Relaxed surfaces of Ag2MgSnS4 (I-42m)

Miller indices refer to the conventional cell with roughly a = 5.7 Å, c = 12.0 Å. A slab's termination, or an adsorbate's site, needn't be the most stable one. Unless it was free, the lattice is the bulk crystal's, which may come from another functional.

A (001) slab (6 Ag, 3 Mg, 12 S and 3 Sn atoms), relaxed in r2SCAN:
24
Lattice="5.6576 0 0 0 5.6576 0 0 0 32.3211" pbc="T T F"
Ag 0 2.829 8.363
S 3.988 1.243 8.742
S 1.67 4.414 8.742
Mg 0 0 10.151
Sn 2.829 2.829 10.19
S 1.397 1.466 11.594
S 4.261 4.192 11.594
Ag 2.829 0 13.109
Ag 0 2.829 13.239
S 4.246 1.374 14.755
S 1.411 4.284 14.755
Sn 0 0 16.161
Mg 2.829 2.829 16.161
S 1.411 1.374 17.566
S 4.246 4.284 17.566
Ag 0 2.829 19.082
Ag 2.829 0 19.212
S 4.261 1.466 20.727
S 1.397 4.192 20.727
Sn 2.829 2.829 22.131
Mg 0 0 22.17
S 1.67 1.243 23.579
S 3.988 4.414 23.579
Ag 0 2.829 23.958

A (001) slab (6 Ag, 3 Mg, 12 S and 3 Sn atoms), relaxed in r2SCAN with the first 12 atoms held:
24
Lattice="5.6576 0 0 0 5.6576 0 0 0 30.7401" pbc="T T F"
Ag 2.829 0 11.593
Ag 0 2.829 11.593
S 4.265 1.392 13.174
S 1.392 4.265 13.174
Sn 0 0 14.58
Mg 2.829 2.829 14.58
S 1.392 1.392 15.985
S 4.265 4.265 15.985
Ag 2.829 0 17.566
Ag 0 2.829 17.566
S 4.221 1.436 19.147
S 1.436 4.221 19.147
S 4.218 1.44 7.274
S 1.44 4.218 7.274
Mg 0 0 8.629
Sn 2.829 2.829 8.588
S 1.442 1.442 10.105
S 4.215 4.215 10.105
Mg 0 0 20.499
Sn 2.829 2.829 20.586
S 1.354 1.354 22.092
S 4.304 4.304 22.092
Ag 2.829 0 23.363
Ag 0 2.829 23.363
